Relaxed point defects in C3H5NS2 (P-1)

Each is one defect in a periodic cell, named by the atoms that it adds and removes. Nearby atoms may have rearranged, and its site needn't be the most stable one. Unless it was free, the lattice is the bulk crystal's, which may come from another functional.

N in place of one H atom (C24H39N9S16, charge -1, atomic moments summing to 0.7 μB), loosely relaxed in r2SCAN+rVV10:
88
Lattice="-3.9758 -6.2031 -7.2365 -10.7512 0.0077 0.1683 -5.3771 5.9538 -7.2029" pbc="T T T"
C -18.833 0.29 -13.161
H -14.083 -0.083 -12.968
H -16.871 0.942 -12.667
C -13.399 0.63 -12.498
H -18.752 -0.365 -12.283
H -12.921 0.133 -11.646
S -16.175 -1.559 -11.501
S -10.786 -1.616 -11.509
N -8.706 1.839 -11.514
H -14.924 1.667 -11.342
H -9.467 1.876 -10.826
H -7.091 -2.041 -10.173
H -12.445 -2.139 -9.934
H -8.916 -0.365 -9.731
S -16.512 1.205 -9.698
S -11.402 1.188 -9.671
N -7.864 -2.156 -9.498
H -14.228 -0.41 -9.541
N -11.282 3.85 -9.382
N -16.674 3.861 -9.429
C -13.865 -3.445 -9.265
C -8.417 -3.351 -9.338
N -13.271 -2.259 -9.328
C -6.4 2.643 -9.345
C -11.889 2.693 -9.143
C -8.523 -0.992 -8.923
C -13.953 -1.112 -8.747
S -15.374 -3.381 -8.42
H -7.789 -0.398 -8.368
S -7.848 2.736 -8.378
S -9.803 -3.279 -8.289
H -16.089 -1.091 -8.307
H -10.599 -1.016 -8.233
S -13.33 2.882 -8.186
H -8.657 4.997 -8.206
H -13.273 -0.592 -8.065
C -7.675 4.528 -8.121
C -15.19 -1.629 -7.998
C -9.648 -1.498 -7.998
C -13.041 4.659 -7.943
H -7.293 -4.912 -7.323
H -4.893 1.064 -7.281
H -11.915 -4.837 -7.193
H -10.452 1.137 -7.213
H -7.252 4.703 -7.128
H -15.066 -1.55 -6.913
H -9.415 -1.345 -6.942
H -12.717 4.812 -6.91
N -14.393 -5.862 -6.763
H -7.011 0.6 -6.397
C -6.97 -4.807 -6.284
H -5.999 -5.293 -6.153
C -12.279 -4.727 -6.167
C -4.961 1.325 -6.223
C -10.35 1.336 -6.144
S -4.937 3.132 -6.08
S -12.628 -2.958 -5.991
H -12.316 0.366 -6.009
S -6.787 -3.033 -5.93
S -10.25 3.132 -5.909
H -9.433 0.879 -5.767
H -4.109 0.909 -5.684
C -6.287 0.856 -5.613
C -11.58 0.846 -5.354
C -8.239 -2.967 -4.986
H -6.133 -0.028 -4.988
C -6.292 3.164 -4.982
C -11.653 3.2 -4.893
N -8.774 -4.171 -4.812
C -3.074 -2.982 -4.84
N -6.818 1.954 -4.816
N -12.188 2.002 -4.71
H -11.286 0.116 -4.593
S -3.717 -1.41 -4.511
S -8.832 -1.527 -4.379
H -7.604 1.825 -4.161
H -12.986 1.889 -4.063
H -10.498 -1.992 -2.87
H -5.135 -2.026 -2.878
H -1.935 -0.634 -2.905
S -3.935 1.4 -2.774
S -9.298 1.336 -2.695
H -7.035 -0.406 -2.628
C -1.36 -0.949 -2.025
C -6.587 -0.889 -1.752
H -11.468 -0.136 -1.499
H -5.864 -0.189 -1.32
H -8.598 -0.756 -0.905

N in place of one S atom (C24H40N9S15, charge -1), loosely relaxed in r2SCAN+rVV10:
88
Lattice="-3.9758 -6.2031 -7.2365 -10.7512 0.0077 0.1683 -5.3771 5.9538 -7.2029" pbc="T T T"
H -19.447 0.314 -13.482
H -14.266 0.22 -13.329
H -11.385 0.775 -13.065
C -13.541 0.697 -12.659
C -18.883 0.89 -12.735
H -18.527 0.19 -11.969
H -13.245 -0.04 -11.905
S -10.805 -1.607 -11.552
S -16.178 -1.631 -11.498
H -9.542 1.769 -11.527
H -14.968 1.699 -11.365
H -7.165 -2.075 -10.136
H -12.483 -2.139 -9.995
S -16.643 1.157 -9.851
S -11.339 1.192 -9.902
N -7.944 -2.223 -9.477
H -8.914 -0.367 -9.542
N -11.261 3.842 -9.492
N -13.277 -2.282 -9.354
C -6.464 2.583 -9.379
N -16.699 3.796 -9.39
C -13.84 -3.477 -9.272
C -8.447 -3.441 -9.325
H -14.11 -0.361 -9.293
C -11.828 2.665 -9.281
C -8.587 -1.105 -8.801
C -13.861 -1.177 -8.606
H -10.728 -1.225 -8.359
S -15.246 -3.465 -8.264
S -9.828 -3.444 -8.274
S -7.862 2.624 -8.342
H -16.02 -1.196 -8.246
S -13.212 2.792 -8.233
H -7.86 -0.62 -8.14
C -7.793 4.423 -8.117
C -9.79 -1.653 -8.002
C -13.053 4.583 -8.015
C -15.118 -1.693 -7.881
H -13.126 -0.813 -7.879
H -5.074 1.174 -7.383
H -7.031 -4.922 -7.305
H -12.352 -4.35 -7.263
H -10.54 1.113 -7.309
H -7.687 4.638 -7.051
H -12.912 4.802 -6.954
H -9.698 -1.47 -6.93
H -15.032 -1.571 -6.797
C -4.974 1.347 -6.308
C -6.937 -4.739 -6.232
C -12.355 -4.252 -6.171
H -6.924 0.357 -6.192
C -10.4 1.279 -6.238
S -6.852 -2.945 -5.964
H -12.335 0.258 -6.037
S -4.873 3.135 -6.024
H -9.476 0.8 -5.906
H -4.062 0.869 -5.941
S -10.273 3.065 -5.945
H -11.374 -4.598 -5.817
N -12.551 -2.845 -5.779
C -6.195 0.83 -5.525
C -11.604 0.78 -5.413
N -3.573 -4.009 -5.13
C -8.266 -2.917 -4.964
C -13.624 -2.807 -5.043
C -6.283 3.167 -5.001
N -6.82 1.964 -4.862
C -11.679 3.13 -4.925
N -8.796 -4.12 -4.804
H -5.881 0.085 -4.785
N -12.229 1.934 -4.784
H -11.285 0.069 -4.645
S -3.51 -1.416 -4.408
S -8.824 -1.489 -4.292
H -7.622 1.834 -4.222
H -13.02 1.815 -4.131
H -5.101 -2.011 -2.984
H -10.541 -2.026 -2.85
S -9.329 1.315 -2.765
S -3.898 1.351 -2.783
H -6.762 -0.217 -2.429
H -12.298 -0.318 -2.336
C -1.211 -1.02 -1.728
C -6.461 -0.934 -1.658
H -3.347 -1.105 -1.294
H -8.589 -0.886 -1.164
H -5.703 -0.447 -1.037
H -11.239 -0.498 -0.918

S in place of one C atom (C23H40N8S17, charge -2), loosely relaxed in r2SCAN+rVV10:
88
Lattice="-3.9758 -6.2031 -7.2365 -10.7512 0.0077 0.1683 -5.3771 5.9538 -7.2029" pbc="T T T"
H -14.245 0.292 -13.426
H -11.38 0.777 -13.022
C -18.905 0.789 -12.908
C -13.548 0.736 -12.707
H -18.61 0.039 -12.165
H -13.296 -0.038 -11.975
H -9.57 1.67 -11.776
S -16.226 -1.593 -11.557
S -10.697 -1.561 -11.493
H -15.063 1.725 -11.488
S -7.35 2.644 -10.298
S -16.775 1.151 -10.232
H -7.007 -2.05 -10.139
H -12.452 -2.081 -10.037
S -11.272 1.183 -9.969
H -8.853 -0.398 -9.75
H -14.236 -0.346 -9.575
N -11.269 3.828 -9.538
N -13.278 -2.204 -9.429
N -7.766 -2.157 -9.439
C -13.843 -3.401 -9.321
C -11.791 2.632 -9.316
C -8.313 -3.349 -9.235
C -8.443 -0.974 -8.915
C -13.924 -1.058 -8.804
H -8.85 4.363 -8.673
S -15.288 -3.338 -8.378
H -7.735 -0.323 -8.395
H -16.05 -1.057 -8.309
S -9.726 -3.245 -8.227
H -10.515 -0.979 -8.234
S -13.154 2.696 -8.232
H -13.207 -0.557 -8.144
C -15.135 -1.571 -8.003
C -9.566 -1.454 -7.978
C -8.009 4.243 -7.977
C -13.047 4.498 -8.021
H -5.894 4.601 -7.998
H -12.316 -4.721 -7.477
S -7.898 2.535 -7.404
H -6.953 -4.849 -7.29
H -5.273 1.328 -7.271
H -10.538 1.059 -7.19
H -8.2 4.899 -7.119
H -12.933 4.716 -6.957
H -14.985 -1.471 -6.922
H -9.342 -1.27 -6.926
H -14.181 -5.65 -6.443
C -12.261 -4.618 -6.392
C -6.902 -4.698 -6.211
C -4.944 1.376 -6.229
C -10.444 1.256 -6.123
H -11.377 -5.136 -6.015
S -12.15 -2.843 -6.007
H -12.399 0.282 -5.962
S -6.805 -2.917 -5.871
H -14.76 0.838 -5.916
S -10.28 3.053 -5.927
H -6.848 0.391 -5.845
H -9.521 0.802 -5.764
S -4.688 3.128 -5.828
N -3.496 -4.047 -5.284
C -11.661 0.777 -5.321
C -6.036 0.858 -5.276
C -8.261 -2.895 -4.923
C -11.712 3.129 -4.926
N -8.81 -4.097 -4.835
C -6.114 3.195 -4.833
C -13.452 -2.919 -4.749
N -12.268 1.948 -4.703
S -3.58 -1.43 -4.604
H -5.634 0.118 -4.578
H -11.383 0.059 -4.544
N -6.574 1.99 -4.543
S -8.821 -1.484 -4.225
H -13.035 1.842 -4.023
H -7.452 1.895 -4.015
H -5.115 -2.007 -3.02
H -10.92 -1.932 -2.925
S -9.315 1.364 -2.733
N -11.875 -1.944 -2.56
S -3.818 1.376 -2.576
H -6.732 -0.208 -2.347
H -1.474 -0.162 -1.721
C -6.445 -0.982 -1.627
C -1.372 -1.229 -1.473
H -8.591 -1.005 -1.194
H -5.673 -0.563 -0.972

S in place of one C atom (C23H40N8S17, charge -1, atomic moments summing to 0.7 μB), loosely relaxed in r2SCAN+rVV10:
88
Lattice="-3.9758 -6.2031 -7.2365 -10.7512 0.0077 0.1683 -5.3771 5.9538 -7.2029" pbc="T T T"
H -8.947 0.238 -13.651
H -14.28 0.258 -13.397
H -11.393 0.744 -13.094
C -19.007 0.723 -12.778
C -13.548 0.711 -12.719
H -7.969 -0.032 -12.199
H -13.272 -0.046 -11.977
H -9.653 1.689 -11.587
S -10.782 -1.562 -11.517
S -16.194 -1.538 -11.517
H -14.88 1.7 -11.31
H -7.028 -2.135 -10.185
H -12.476 -2.165 -10.095
S -17.393 2.765 -10.083
S -11.293 1.189 -9.994
H -8.883 -0.456 -9.84
H -14.228 -0.421 -9.684
S -16.132 1.282 -9.629
N -13.305 -2.284 -9.488
N -7.807 -2.219 -9.506
N -11.337 3.825 -9.515
C -13.861 -3.476 -9.345
C -8.384 -3.395 -9.295
C -11.821 2.613 -9.294
C -8.454 -1.013 -9
C -13.951 -1.126 -8.894
H -16.098 -1.123 -8.502
H -7.715 -0.367 -8.513
S -15.326 -3.397 -8.421
C -6.393 4.726 -8.375
S -9.795 -3.239 -8.288
H -10.496 -0.935 -8.243
H -13.247 -0.619 -8.225
S -13.132 2.63 -8.16
C -15.196 -1.611 -8.129
C -9.56 -1.455 -8.026
S -8.177 2.65 -8.017
C -13.11 4.437 -7.984
C -7.811 4.421 -7.94
H -5.684 4.254 -7.682
H -7.006 -4.971 -7.354
H -12.352 -5.008 -7.34
H -5.202 1.429 -7.286
H -10.608 1.138 -7.235
H -15.108 -1.44 -7.055
H -9.284 -1.295 -6.981
H -13.044 4.688 -6.922
H -7.938 4.737 -6.898
C -6.928 -4.759 -6.287
C -12.381 -4.69 -6.296
S -12.5 -2.874 -6.258
C -10.465 1.319 -6.169
C -4.967 1.39 -6.218
H -4.069 0.792 -6.05
S -6.85 -2.961 -6.045
H -6.839 0.299 -6.026
H -12.4 0.324 -5.948
H -9.532 0.851 -5.851
S -10.313 3.111 -5.935
H -11.463 -4.993 -5.786
S -4.664 3.087 -5.65
C -6.148 0.867 -5.395
C -11.655 0.833 -5.326
C -13.845 -2.878 -5.155
N -3.541 -4.115 -5.094
C -8.241 -2.902 -5.007
C -11.71 3.192 -4.904
C -6.225 3.195 -4.893
N -8.776 -4.103 -4.846
N -6.838 2.023 -4.85
S -3.671 -1.473 -4.66
N -12.265 2.005 -4.71
H -5.823 0.218 -4.575
H -11.343 0.133 -4.544
S -8.758 -1.46 -4.343
H -7.704 1.913 -4.305
H -13.037 1.889 -4.036
H -5.187 -2.002 -2.98
H -10.64 -1.416 -2.773
S -9.305 1.281 -2.716
S -3.908 1.326 -2.638
N -11.558 -1.651 -2.385
H -6.789 -0.207 -2.248
C -6.505 -1.01 -1.56
H -3.138 -0.972 -1.362
H -8.663 -1.122 -1.198
H -0.838 -0.143 -1.168
H -5.733 -0.625 -0.884

S in place of one H atom (C24H39N8S17, charge -1), loosely relaxed in r2SCAN+rVV10:
88
Lattice="-3.9758 -6.2031 -7.2365 -10.7512 0.0077 0.1683 -5.3771 5.9538 -7.2029" pbc="T T T"
H -9.217 0.461 -13.482
H -14.108 0.319 -13.352
S -16.521 0.523 -13.14
C -13.364 0.758 -12.676
C -19.198 0.928 -12.683
H -8.108 0.17 -12.129
H -13.043 -0.004 -11.959
S -10.796 -1.601 -11.495
H -14.902 1.699 -11.497
S -15.932 -1.815 -11.369
H -9.695 1.917 -11.403
H -7.014 -2.106 -10.15
H -12.453 -2.126 -10.011
S -11.208 1.166 -9.909
S -16.673 1.268 -9.833
H -14.171 -0.369 -9.57
H -8.76 -0.344 -9.622
N -7.815 -2.21 -9.507
N -13.255 -2.24 -9.37
N -11.364 3.802 -9.428
C -13.857 -3.418 -9.282
C -8.368 -3.405 -9.341
C -11.836 2.577 -9.266
C -6.441 2.668 -9.29
N -16.626 3.877 -9.246
C -8.442 -1.065 -8.862
C -13.898 -1.077 -8.78
H -16.044 -1.055 -8.384
H -10.577 -1.128 -8.401
S -9.744 -3.377 -8.293
S -15.296 -3.342 -8.309
S -13.25 2.568 -8.268
S -7.88 2.737 -8.303
H -7.712 -0.564 -8.218
H -13.193 -0.58 -8.105
C -15.146 -1.556 -8.015
C -9.647 -1.581 -8.05
C -13.274 4.367 -8.05
C -7.743 4.525 -8.01
H -12.859 -4.672 -7.402
H -10.401 1.046 -7.363
H -6.878 -4.809 -7.323
H -5.083 1.217 -7.344
H -9.533 -1.39 -6.98
H -13.244 4.636 -6.989
H -15.05 -1.394 -6.938
H -7.634 4.692 -6.936
C -12.621 -4.576 -6.341
C -10.302 1.164 -6.282
C -4.971 1.37 -6.267
C -6.786 -4.633 -6.248
H -12.28 0.228 -6.235
H -6.918 0.375 -6.152
S -6.759 -2.839 -5.956
S -12.491 -2.731 -6.043
H -5.849 -5.057 -5.886
H -9.417 0.625 -5.934
H -4.053 0.892 -5.917
S -10.119 2.929 -5.917
S -4.856 3.157 -5.948
C -11.56 0.671 -5.535
C -6.191 0.849 -5.482
C -3.029 -2.709 -5.074
N -3.618 -3.892 -4.944
C -8.168 -2.872 -4.933
N -12.162 1.807 -4.863
C -11.522 2.981 -4.877
C -6.272 3.18 -4.944
N -8.62 -4.098 -4.761
H -11.296 -0.102 -4.804
N -6.816 1.98 -4.816
H -5.882 0.106 -4.739
S -8.807 -1.465 -4.291
S -3.482 -1.315 -4.245
H -12.929 1.681 -4.191
H -7.63 1.849 -4.194
H -5.17 -1.983 -2.838
S -3.859 1.354 -2.764
H -10.474 -1.962 -2.711
S -9.363 1.35 -2.73
H -6.921 -0.28 -2.297
H -12.19 -0.215 -2.205
C -6.648 -1.039 -1.558
C -1.138 -0.934 -1.597
H -8.816 -1.196 -1.287
H -3.277 -0.943 -1.163
H -5.982 -0.569 -0.823
H -11.175 -0.421 -0.768

S in place of one N atom (C24H40N7S17, charge +1), loosely relaxed in r2SCAN+rVV10:
88
Lattice="-3.9758 -6.2031 -7.2365 -10.7512 0.0077 0.1683 -5.3771 5.9538 -7.2029" pbc="T T T"
H -8.873 0.224 -13.435
H -11.507 0.557 -13.237
H -14.364 0.113 -13.107
H -16.769 0.782 -13.017
C -18.914 0.732 -12.599
C -13.582 0.658 -12.57
H -7.865 0.004 -11.998
H -13.223 0.026 -11.751
S -10.799 -1.536 -11.543
H -9.623 1.744 -11.517
S -16.178 -1.611 -11.408
H -14.955 1.808 -11.329
H -7.164 -2.115 -10.164
H -12.481 -2.209 -10.126
S -11.293 1.282 -9.993
S -16.644 1.176 -9.891
N -13.269 -2.334 -9.47
N -7.962 -2.234 -9.518
H -14.137 -0.431 -9.547
H -8.786 -0.31 -9.547
C -6.486 2.55 -9.352
N -11.23 3.899 -9.399
C -13.805 -3.533 -9.3
C -8.471 -3.439 -9.307
C -11.805 2.707 -9.28
S -16.289 3.995 -9.045
C -13.855 -1.181 -8.801
C -8.555 -1.101 -8.825
S -8.053 2.663 -8.669
H -10.73 -1.189 -8.62
H -16.007 -1.208 -8.4
S -15.201 -3.459 -8.263
S -9.856 -3.399 -8.252
S -13.211 2.761 -8.258
C -9.839 -1.58 -8.126
H -13.112 -0.732 -8.133
H -7.83 -0.698 -8.105
H -8.898 4.815 -8.1
C -15.091 -1.664 -8.017
C -7.916 4.344 -7.996
C -13.021 4.527 -7.889
H -7.29 -5.023 -7.353
H -5.102 1.456 -7.362
H -12.408 -4.888 -7.252
H -10.598 1.225 -7.315
H -9.86 -1.299 -7.072
H -14.995 -1.463 -6.947
H -7.657 4.271 -6.935
H -12.838 4.641 -6.818
C -7.054 -4.875 -6.295
C -4.92 1.457 -6.285
C -12.312 -4.71 -6.179
C -10.431 1.361 -6.244
S -6.791 -3.096 -6.05
H -6.75 0.296 -6.131
H -12.354 0.336 -6.041
H -9.493 0.877 -5.962
S -12.224 -2.914 -5.904
H -14.769 0.89 -5.9
S -10.28 3.139 -5.887
S -4.685 3.18 -5.742
C -6.121 0.927 -5.492
C -11.615 0.837 -5.407
C -8.162 -2.96 -5.043
N -6.881 2.083 -5.031
C -6.243 3.255 -4.986
N -3.435 -4.084 -4.94
C -13.671 -2.868 -4.94
C -11.687 3.172 -4.871
N -8.79 -4.08 -4.798
N -12.239 1.973 -4.745
H -11.283 0.12 -4.647
H -5.788 0.341 -4.627
S -8.574 -1.403 -4.464
S -3.52 -1.439 -4.499
H -7.707 1.953 -4.431
H -13.019 1.839 -4.082
H -9.637 -1.776 -3.695
H -5.087 -1.923 -2.877
S -9.288 1.227 -2.735
S -3.937 1.324 -2.702
H -1.908 -0.448 -2.528
H -6.804 -0.184 -2.282
C -1.502 -0.836 -1.591
C -6.467 -0.911 -1.533
H -1.08 -0.013 -1.009
H -8.572 -0.912 -0.945
H -5.722 -0.407 -0.909

O in place of one N atom (C24H40N7OS16, charge -3), loosely relaxed in r2SCAN+rVV10:
88
Lattice="-3.9758 -6.2031 -7.2365 -10.7512 0.0077 0.1683 -5.3771 5.9538 -7.2029" pbc="T T T"
H -9.034 0.426 -13.194
H -12.198 0.327 -13.05
H -16.894 0.563 -12.873
H -14.62 0.18 -12.813
C -8.239 0.787 -12.526
H -7.96 -0.046 -11.863
N -8.718 1.956 -11.825
S -10.918 -1.632 -11.738
S -16.17 -1.761 -11.467
N -13.983 1.621 -11.448
H -9.508 1.818 -11.185
H -14.86 1.656 -10.9
H -7.125 -1.93 -10.056
C -6.957 2.731 -10.136
H -12.554 -1.981 -10.034
C -12.296 2.764 -10.005
H -9.221 -0.434 -9.859
S -16.856 1.143 -9.939
S -11.378 1.2 -9.832
N -7.95 -2.057 -9.453
H -14.627 -0.565 -9.546
C -8.542 -3.251 -9.425
N -13.276 -2.145 -9.318
C -13.759 -3.373 -9.138
C -8.742 -0.917 -8.999
C -14.035 -1.032 -8.752
C -11.34 4.54 -8.691
S -10.073 -3.189 -8.595
S -8.063 2.809 -8.641
H -8.086 -0.178 -8.533
S -13.445 2.98 -8.536
H -13.337 -0.273 -8.382
C -7.709 4.542 -8.312
H -10.72 -0.915 -8.107
H -10.687 3.926 -8.055
C -12.736 4.589 -8.096
S -15.114 -3.385 -8.046
C -9.789 -1.482 -8.04
H -5.163 -1.16 -7.826
C -14.928 -1.62 -7.652
H -5.42 1.244 -7.563
H -7.419 -4.773 -7.308
H -10.718 1.336 -7.332
H -7.571 4.672 -7.234
H -12.526 -4.845 -7.037
H -9.443 -1.525 -7.001
H -12.725 4.688 -7.007
H -14.492 -1.551 -6.646
C -5.113 1.333 -6.513
H -9.416 0.731 -6.255
C -10.358 1.282 -6.293
C -7.405 -4.78 -6.215
H -9.453 -4.095 -6.176
H -14.9 0.851 -6.19
H -6.87 0.121 -6.057
S -4.953 3.102 -6.148
C -12.359 -4.761 -5.96
H -12.05 -0.039 -5.81
S -10.078 2.976 -5.707
C -8.797 -4.772 -5.611
S -6.655 -3.246 -5.61
S -12 -3.032 -5.565
C -6.167 0.782 -5.536
C -11.389 0.69 -5.333
C -6.368 3.141 -5.142
N -6.89 1.924 -4.984
C -11.601 3.016 -4.868
N -12.178 1.814 -4.838
H -5.709 0.205 -4.725
H -10.907 0.189 -4.485
S -8.7 -1.545 -4.331
S -3.199 -1.32 -4.261
H -7.636 1.794 -4.285
H -13.002 1.669 -4.24
C -7.772 -3.201 -4.126
C -13.164 -2.961 -4.11
H -9.763 -1.872 -3.565
H -5.212 -2.101 -3.276
N -6.124 -1.975 -2.814
S -3.985 1.522 -2.82
O -11.401 -2.147 -2.559
S -9.206 1.415 -2.574
H -11.958 -0.173 -2.312
C -11.795 -1.069 -1.704
H -5.525 -0.412 -1.575
H -3.15 -0.785 -1.468
H -7.948 -0.557 -1.335
H -10.953 -0.9 -1.023

O in place of one N atom (C24H40N7OS16, charge +1), loosely relaxed in HSE06:
88
Lattice="-3.9758 -6.2031 -7.2365 -10.7512 0.0077 0.1683 -5.3771 5.9538 -7.2029" pbc="T T T"
H -8.92 0.252 -13.422
H -14.349 0.235 -13.299
H -11.471 0.781 -13.121
H -16.813 0.772 -13.02
C -13.597 0.693 -12.656
C -18.944 0.732 -12.591
H -7.895 -0.018 -12.016
H -13.275 -0.049 -11.924
S -10.831 -1.561 -11.592
H -9.606 1.732 -11.465
S -16.203 -1.541 -11.449
H -14.983 1.685 -11.302
H -12.47 -2.159 -10.082
H -7.113 -2.126 -10.145
S -11.285 1.245 -9.979
S -16.642 1.276 -9.802
H -8.864 -0.405 -9.693
N -7.906 -2.247 -9.503
H -14.161 -0.418 -9.521
N -13.261 -2.293 -9.439
N -11.294 3.867 -9.443
C -13.793 -3.485 -9.282
C -8.445 -3.438 -9.337
C -11.82 2.667 -9.294
C -6.481 2.658 -9.33
O -16.605 3.825 -9.274
C -8.549 -1.096 -8.908
C -13.87 -1.16 -8.776
H -10.68 -1.124 -8.473
S -7.949 2.748 -8.457
S -9.864 -3.371 -8.351
H -16.007 -1.199 -8.36
S -15.192 -3.442 -8.278
H -7.838 -0.57 -8.267
S -13.201 2.702 -8.266
C -9.763 -1.586 -8.111
H -13.14 -0.696 -8.109
C -7.723 4.48 -8.058
C -15.091 -1.663 -7.997
C -13.102 4.476 -7.962
H -7.15 -4.893 -7.33
H -5.045 1.123 -7.295
H -10.502 1.24 -7.26
H -12.456 -4.897 -7.242
H -9.664 -1.382 -7.046
H -7.484 4.57 -6.998
H -14.988 -1.48 -6.928
H -13.009 4.641 -6.889
C -7.03 -4.733 -6.259
C -12.352 -4.713 -6.173
H -6.953 0.426 -6.162
C -10.401 1.418 -6.19
C -4.988 1.358 -6.233
H -12.355 0.461 -6.081
S -6.935 -2.946 -5.984
S -4.93 3.151 -6.035
S -12.26 -2.93 -5.906
S -10.295 3.195 -5.9
H -4.081 0.924 -5.817
H -9.482 0.956 -5.832
C -6.229 0.874 -5.473
C -11.621 0.916 -5.411
C -8.289 -2.966 -4.952
C -6.305 3.206 -4.999
N -3.433 -4.097 -4.9
C -13.665 -2.891 -4.902
C -11.685 3.235 -4.883
N -8.824 -4.133 -4.76
N -6.829 2.011 -4.815
H -5.946 0.124 -4.731
H -11.335 0.164 -4.673
N -12.222 2.043 -4.734
S -3.485 -1.463 -4.442
S -8.825 -1.497 -4.258
H -7.612 1.89 -4.16
H -13.007 1.908 -4.085
H -9.834 -2.008 -3.526
H -5.124 -1.954 -2.88
S -9.261 1.289 -2.698
S -3.911 1.327 -2.73
H -12.363 -0.475 -2.473
H -6.768 -0.174 -2.218
C -1.225 -0.993 -1.761
C -6.496 -0.97 -1.522
H -8.639 -1.003 -1.114
H -3.265 -0.931 -1.078
H -11.257 -0.349 -1.081
H -5.753 -0.558 -0.836

O in place of one N atom (C24H40N7OS16, charge -1), loosely relaxed in HSE06:
88
Lattice="-3.9758 -6.2031 -7.2365 -10.7512 0.0077 0.1683 -5.3771 5.9538 -7.2029" pbc="T T T"
H -14.227 0.18 -13.342
H -8.93 0.107 -13.211
H -16.922 0.611 -13.216
H -11.448 0.746 -13.135
C -13.573 0.749 -12.68
C -18.948 0.687 -12.469
H -7.758 -0.009 -11.897
H -13.273 0.09 -11.862
H -15.218 1.782 -11.731
S -10.884 -1.582 -11.591
S -16.109 -1.652 -11.507
H -9.591 1.622 -11.367
C -7.275 2.342 -10.344
S -16.852 1.202 -10.185
H -7.039 -2.106 -10.112
H -12.483 -2.036 -9.962
H -8.982 -0.504 -9.783
S -11.371 1.142 -9.823
N -7.836 -2.219 -9.475
H -14.453 -0.5 -9.517
N -11.257 3.793 -9.46
C -8.376 -3.416 -9.326
N -13.251 -2.183 -9.297
C -11.842 2.634 -9.251
C -13.809 -3.38 -9.221
C -8.548 -1.069 -8.956
S -7.956 2.661 -8.756
C -13.968 -1.067 -8.718
O -16.075 4.278 -8.658
S -9.81 -3.35 -8.369
H -7.858 -0.412 -8.424
S -13.269 2.805 -8.279
C -7.698 4.405 -8.346
S -15.228 -3.36 -8.239
H -10.595 -1.097 -8.233
H -13.268 -0.402 -8.214
C -9.647 -1.591 -8.027
H -5.199 -1.127 -8.001
C -12.976 4.553 -7.961
C -14.998 -1.641 -7.749
H -5.46 1.481 -7.417
H -7.095 -4.742 -7.306
H -10.44 1.079 -7.3
H -7.593 4.367 -7.257
H -12.717 -4.75 -7.207
H -9.399 -1.464 -6.974
H -12.646 4.665 -6.929
H -14.659 -1.624 -6.709
C -5.12 1.436 -6.38
H -4.2 0.858 -6.31
C -12.441 -4.739 -6.153
C -6.972 -4.673 -6.226
C -10.359 1.286 -6.234
H -12.346 0.384 -6.134
S -10.281 3.066 -6.004
H -6.849 0.187 -5.947
S -6.81 -2.94 -5.754
H -9.448 0.836 -5.844
S -4.823 3.124 -5.815
S -12.145 -3.028 -5.659
C -11.589 0.793 -5.462
C -6.181 0.882 -5.438
C -8.335 -2.882 -4.959
N -6.931 2.024 -4.952
C -6.333 3.205 -4.993
N -8.914 -4.067 -4.947
C -11.62 3.11 -4.923
N -3.465 -4.142 -4.832
H -11.317 0.001 -4.764
N -12.144 1.917 -4.74
H -5.717 0.357 -4.599
C -2.565 -3.084 -4.425
S -8.929 -1.471 -4.307
H -7.737 1.906 -4.325
S -3.392 -1.522 -4.241
H -12.918 1.791 -4.077
H -5.052 -2.078 -2.884
H -12.081 -0.716 -2.66
S -3.827 1.35 -2.692
S -9.29 1.425 -2.703
H -6.978 -0.428 -2.594
H -10.261 -1.76 -2.317
C -6.529 -0.968 -1.757
C -1.108 -0.902 -1.775
H -3.201 -0.961 -1.401
H -5.787 -0.313 -1.299
H -0.971 0.076 -1.297
H -8.534 -0.864 -0.901

O in place of one N atom (C24H40N7OS16, charge -2, atomic moments summing to 0.5 μB), loosely relaxed in HSE06:
88
Lattice="-3.9758 -6.2031 -7.2365 -10.7512 0.0077 0.1683 -5.3771 5.9538 -7.2029" pbc="T T T"
H -14.286 0.282 -13.399
H -8.829 0.103 -13.339
H -16.839 0.714 -13.109
H -11.458 0.684 -13.02
C -13.614 0.776 -12.695
C -18.926 0.722 -12.545
H -13.394 0.064 -11.897
H -7.774 0.068 -11.923
H -15.154 1.865 -11.614
S -16.116 -1.616 -11.504
S -10.827 -1.621 -11.519
H -9.601 1.588 -11.492
C -7.325 2.434 -10.364
H -7.008 -2.066 -10.173
S -16.689 1.436 -10.134
H -12.47 -2.035 -9.913
H -8.891 -0.41 -9.802
S -11.442 1.103 -9.84
N -7.794 -2.161 -9.517
H -14.41 -0.462 -9.452
N -11.296 3.753 -9.519
C -8.334 -3.347 -9.303
N -13.26 -2.191 -9.279
C -11.89 2.609 -9.276
C -13.816 -3.389 -9.236
H -16.093 3.406 -9.081
C -8.457 -0.99 -8.985
S -8.152 2.669 -8.841
C -13.975 -1.089 -8.67
H -7.731 -0.347 -8.486
O -16.104 4.141 -8.437
S -15.253 -3.396 -8.291
S -9.732 -3.242 -8.29
S -13.281 2.798 -8.27
C -7.763 4.353 -8.271
H -10.497 -0.98 -8.239
H -5.25 -1.168 -8.078
H -13.279 -0.478 -8.097
C -9.549 -1.47 -8.024
C -13.018 4.565 -8.035
C -15.056 -1.683 -7.77
H -5.378 1.542 -7.429
H -7.012 -4.858 -7.271
H -10.461 1.091 -7.296
H -12.545 -4.742 -7.224
H -7.69 4.281 -7.182
H -9.29 -1.306 -6.979
H -12.759 4.744 -6.992
H -14.778 -1.676 -6.711
C -5.081 1.436 -6.382
C -12.367 -4.684 -6.151
C -6.948 -4.729 -6.192
C -10.388 1.308 -6.233
H -6.872 0.241 -6.092
H -12.38 0.424 -6.128
H -14.938 0.828 -6.133
S -10.323 3.098 -6.035
S -6.745 -2.975 -5.821
H -9.475 0.871 -5.835
S -12.189 -2.952 -5.68
S -4.749 3.082 -5.724
C -11.616 0.819 -5.456
C -6.196 0.869 -5.514
N -3.541 -4.104 -5
C -8.27 -2.849 -5.015
N -6.92 2.009 -4.985
C -6.285 3.171 -4.956
N -8.885 -4.011 -4.939
C -11.645 3.14 -4.925
H -11.349 0.017 -4.768
H -5.787 0.263 -4.701
N -12.16 1.943 -4.723
C -2.635 -3.085 -4.462
S -8.825 -1.409 -4.392
H -7.74 1.887 -4.378
S -3.475 -1.495 -4.289
H -12.924 1.811 -4.05
H -5.085 -2.126 -2.945
S -9.284 1.424 -2.726
H -12.012 -0.859 -2.551
H -6.896 -0.392 -2.609
S -3.833 1.391 -2.646
C -6.51 -0.994 -1.783
C -1.113 -1.029 -1.648
H -3.212 -0.938 -1.332
H -5.739 -0.408 -1.28
H -0.93 -0.052 -1.19
H -8.574 -0.882 -1.07
